Relaxed structures: P-6m2 WC(10-10) on P63mc BeO(11-20)

5 cells of WC(10-10) on 2 of BeO(11-20), with [2-423] along [1-101]; the film is strained by +1.8% and −2.9% in the plane and +0.4% along its normal. The learned potential PET-MAD placed the film on the substrate, for up to three pairs of terminations. DFT then relaxed up to 6 Å on each side of the interface, with the rest of the substrate held and the rest of the film rigid, and the same atoms of each slab alone.

The strained slab of P-6m2 WC(10-10) alone (25 C and 25 W atoms), relaxed in r2SCAN+rVV10:
50
Lattice="4.3662 4.657 0 -4.3662 4.657 0 0 0 24" pbc="T T F"
C 2.443 2.9 6.652
C -0.177 3.832 6.652
C -2.797 4.763 6.652
C 3.316 5.695 6.652
C 0.696 6.626 6.652
W 0.696 1.969 7.274
W -1.923 2.901 7.274
W 1.569 4.763 7.274
W -1.05 5.695 7.274
W -0.177 8.489 7.274
C -0.614 2.435 8.987
C 2.88 4.297 8.987
C 0.26 5.229 8.987
C -2.36 6.16 8.987
C 1.133 8.023 8.987
W 0.26 0.572 9.82
W 1.133 3.366 9.82
W -1.487 4.298 9.82
W 2.006 6.16 9.82
W -0.614 7.092 9.82
C 2.443 2.901 11.5
C -0.177 3.832 11.5
C -2.796 4.764 11.5
C 3.316 5.695 11.5
C 0.697 6.627 11.5
W 0.696 1.969 12.343
W -1.924 2.9 12.343
W 1.569 4.763 12.343
W -1.051 5.694 12.343
W -0.178 8.488 12.343
C -0.616 2.436 14.025
C 2.877 4.299 14.025
C 0.257 5.23 14.025
C -2.363 6.162 14.025
C 1.13 8.025 14.025
W 0.258 0.572 14.883
W 1.132 3.366 14.883
W -1.488 4.298 14.883
W 2.005 6.161 14.883
W -0.615 7.092 14.883
C 2.44 2.901 16.59
C -0.18 3.833 16.59
C -2.8 4.764 16.59
C 3.313 5.695 16.59
C 0.693 6.627 16.59
W 0.695 1.969 17.323
W -1.925 2.9 17.323
W 1.568 4.763 17.323
W -1.051 5.694 17.323
W -0.178 8.488 17.323
